Relaxed crystal structures

Au4MoO4 (I4/mmm), relaxed in r2SCAN:
{"group": "I4/mmm", "cell": {"a": 3.753, "c": 22.555}, "sites": [["Au", "4e", 0, 0, 0.1695], ["Au", "4e", 0, 0, 0.2857], ["Mo", "2a", 0, 0, 0], ["O", "4c", 0, 0.5, 0], ["O", "4e", 0, 0, 0.0831]]}

Au4MoO4 (P-42m), relaxed in r2SCAN:
{"group": "P-42m", "cell": {"a": 4.117, "c": 8.441}, "sites": [["Mo", "1a", 0, 0, 0], ["O", "4n", 0.2433, 0.2433, 0.1265], ["Au", "4n", 0.2502, 0.2502, 0.3818]]}

Au4MoO4 (P2/c), relaxed in r2SCAN:
{"group": "P2/c", "cell": {"a": 8.831, "b": 5.912, "c": 5.145, "beta": 87.42}, "sites": [["Mo", "2e", 0, 0.1754, 0.25], ["O", "4g", 0.1195, 0.9099, 0.4443], ["O", "4g", 0.1383, 0.3607, 0.3591], ["Au", "4g", 0.3615, 0.8927, 0.358], ["Au", "4g", 0.3708, 0.4059, 0.433]]}

Au2MoO4 (C2/c), relaxed in r2SCAN:
{"group": "C2/c", "cell": {"a": 13.005, "b": 6.274, "c": 5.073, "beta": 76.18}, "sites": [["Mo", "4e", 0, 0.1691, 0.25], ["O", "8f", 0.081, 0.9098, 0.3908], ["O", "8f", 0.0978, 0.3437, 0.3101], ["Au", "8f", 0.2427, 0.8778, 0.2607]]}

Au4MoO4 (P21/c), relaxed in r2SCAN:
{"group": "P2_1/c", "cell": {"a": 34.826, "b": 6.055, "c": 5.041, "beta": 90.66}, "sites": [["Au", "4e", 0.0027, 0.1284, 0.2451], ["O", "4e", 0.0555, 0.6045, 0.2878], ["O", "4e", 0.0616, 0.1559, 0.2213], ["Mo", "4e", 0.0912, 0.4255, 0.4131], ["O", "4e", 0.1206, 0.1561, 0.6055], ["O", "4e", 0.1266, 0.6049, 0.54], ["Au", "4e", 0.1796, 0.1276, 0.5844], ["Au", "4e", 0.1847, 0.6271, 0.5715], ["O", "4e", 0.2373, 0.1016, 0.6143], ["O", "4e", 0.2427, 0.6512, 0.555], ["Mo", "4e", 0.2735, 0.9264, 0.7473], ["O", "4e", 0.3024, 0.6647, 0.95], ["O", "4e", 0.3073, 0.1133, 0.8713], ["Au", "4e", 0.3665, 0.6256, 0.9181], ["Au", "4e", 0.3691, 0.129, 0.928], ["Au", "4e", 0.4337, 0.1223, 0.5824], ["Au", "4e", 0.433, 0.6262, 0.5896], ["Au", "4e", 0.5003, 0.1253, 0.2479]]}

Au2MoO4 (P2/c), relaxed in r2SCAN:
{"group": "P2/c", "cell": {"a": 7.082, "b": 6.098, "c": 5.137, "beta": 116.88}, "sites": [["Mo", "2e", 0, 0.173, 0.25], ["O", "4g", 0.1685, 0.9109, 0.5595], ["O", "4g", 0.1884, 0.3593, 0.4892], ["Au", "2f", 0.5, 0.8873, 0.75], ["Au", "2f", 0.5, 0.3772, 0.75]]}

Au4MoO4 (P2/c), relaxed in r2SCAN:
{"group": "P2/c", "cell": {"a": 34.87, "b": 5.967, "c": 5.087, "beta": 88.82}, "sites": [["Au", "2e", 0, 0.8856, 0.25], ["Au", "2e", 0, 0.3795, 0.25], ["O", "4g", 0.0566, 0.366, 0.3059], ["O", "4g", 0.0602, 0.9086, 0.2262], ["Mo", "4g", 0.091, 0.1768, 0.4248], ["O", "4g", 0.1213, 0.9079, 0.6214], ["O", "4g", 0.1253, 0.3645, 0.5448], ["Au", "4g", 0.1814, 0.8851, 0.597], ["Au", "4g", 0.182, 0.3782, 0.5997], ["O", "4g", 0.2382, 0.3679, 0.657], ["O", "4g", 0.2403, 0.9044, 0.5765], ["Mo", "4g", 0.2729, 0.178, 0.7784], ["O", "4g", 0.3012, 0.9129, 0.9745], ["O", "4g", 0.3067, 0.3625, 0.9004], ["Au", "4g", 0.3658, 0.8768, 0.9314], ["Au", "4g", 0.3686, 0.3785, 0.9441], ["Au", "4g", 0.4328, 0.8764, 0.5969], ["Au", "4g", 0.4332, 0.372, 0.5905], ["Au", "2f", 0.5, 0.8751, 0.25], ["Au", "2f", 0.5, 0.3755, 0.25]]}

Ag4MoO4 (P2/c), no spin, relaxed in r2SCAN:
{"group": "P2/c", "cell": {"a": 8.273, "b": 5.993, "c": 5.076, "beta": 86.65}, "sites": [["Mo", "2e", 0, 0.1835, 0.25], ["O", "4g", 0.1304, 0.9064, 0.4512], ["O", "4g", 0.1453, 0.3639, 0.3765], ["Ag", "4g", 0.3702, 1.1261, 0.4499], ["Ag", "4g", 0.3571, 0.6242, 0.4261]]}

Ag4MoO4 (P21/c), no spin, relaxed in r2SCAN:
{"group": "P2_1/c", "cell": {"a": 34.469, "b": 6.034, "c": 5.035, "beta": 91.27}, "sites": [["Ag", "4e", 0.0038, 0.1258, 0.2504], ["O", "4e", 0.0562, 0.6038, 0.2781], ["O", "4e", 0.0634, 0.1564, 0.2057], ["Mo", "4e", 0.0928, 0.4266, 0.4012], ["O", "4e", 0.1224, 0.1568, 0.5981], ["O", "4e", 0.1292, 0.6053, 0.5247], ["Ag", "4e", 0.1823, 0.1268, 0.5591], ["Ag", "4e", 0.1889, 0.6264, 0.5608], ["O", "4e", 0.2425, 0.105, 0.5959], ["O", "4e", 0.2486, 0.6556, 0.5287], ["Mo", "4e", 0.2784, 0.9287, 0.7271], ["O", "4e", 0.3088, 0.6561, 0.935], ["O", "4e", 0.3144, 0.1089, 0.8631], ["Ag", "4e", 0.3686, 0.8669, 0.9366], ["Ag", "4e", 0.3629, 0.3801, 0.9194], ["Ag", "4e", 0.4328, -0.118, 0.5856], ["Ag", "4e", 0.4316, 0.3699, 0.5911], ["Ag", "4e", 0.5002, 0.3744, 0.2528]]}

Au4MoO4 (P21/c), relaxed in r2SCAN:
{"group": "P2_1/c", "cell": {"a": 34.847, "b": 5.99, "c": 5.05, "beta": 90.87}, "sites": [["Au", "4e", 0.0028, 0.1286, 0.2454], ["O", "4e", 0.0555, 0.607, 0.2895], ["O", "4e", 0.0618, 0.1549, 0.2232], ["Mo", "4e", 0.0912, 0.4267, 0.4157], ["O", "4e", 0.1208, 0.1551, 0.6097], ["O", "4e", 0.1265, 0.6083, 0.5439], ["Au", "4e", 0.1799, 0.1285, 0.5931], ["Au", "4e", 0.1847, 0.6275, 0.5747], ["O", "4e", 0.2375, 0.1057, 0.6249], ["O", "4e", 0.2421, 0.6481, 0.5635], ["Mo", "4e", 0.274, 0.9288, 0.7575], ["O", "4e", 0.3011, 0.6648, 0.9609], ["O", "4e", 0.3083, 0.1146, 0.8844], ["Au", "4e", 0.3681, 0.8665, 0.9392], ["Au", "4e", 0.3662, 0.3734, 0.9185], ["Au", "4e", 0.4333, 0.88, 0.5848], ["Au", "4e", 0.4331, 0.3743, 0.5852], ["Au", "4e", 0.5001, 0.374, 0.2512]]}

Au4MoO4 (Pca21), relaxed in r2SCAN:
{"group": "Pca2_1", "cell": {"a": 5.992, "b": 34.869, "c": 5.091}, "sites": [["Au", "4a", 0.1225, 0.0668, 0], ["Au", "4a", 0.1258, 0.9327, 0.0072], ["Au", "4a", 0.1254, 0.9996, 0.6659], ["Au", "4a", 0.1265, 0.866, 0.3361], ["Au", "4a", 0.1283, 0.1313, 0.3468], ["Au", "4a", 0.1278, 0.3207, 1.0117], ["Au", "4a", 0.1286, 0.4971, 0.3225], ["Au", "4a", 0.1275, 0.6846, 1.0111], ["Mo", "4a", 0.0747, 0.409, 0.6677], ["Mo", "4a", 0.0738, 0.7732, 0.6722], ["O", "4a", 0.1055, 0.2634, 0.0548], ["O", "4a", 0.1075, 0.5549, 0.279], ["O", "4a", 0.108, 0.6268, 0.0552], ["O", "4a", 0.1146, 0.193, 0.2918], ["O", "4a", 0.1539, 0.7422, 0.9771], ["O", "4a", 0.1576, 0.3795, 0.9745], ["O", "4a", 0.1573, 0.4385, 0.3602], ["O", "4a", 0.1629, 0.8018, 0.3712]]}
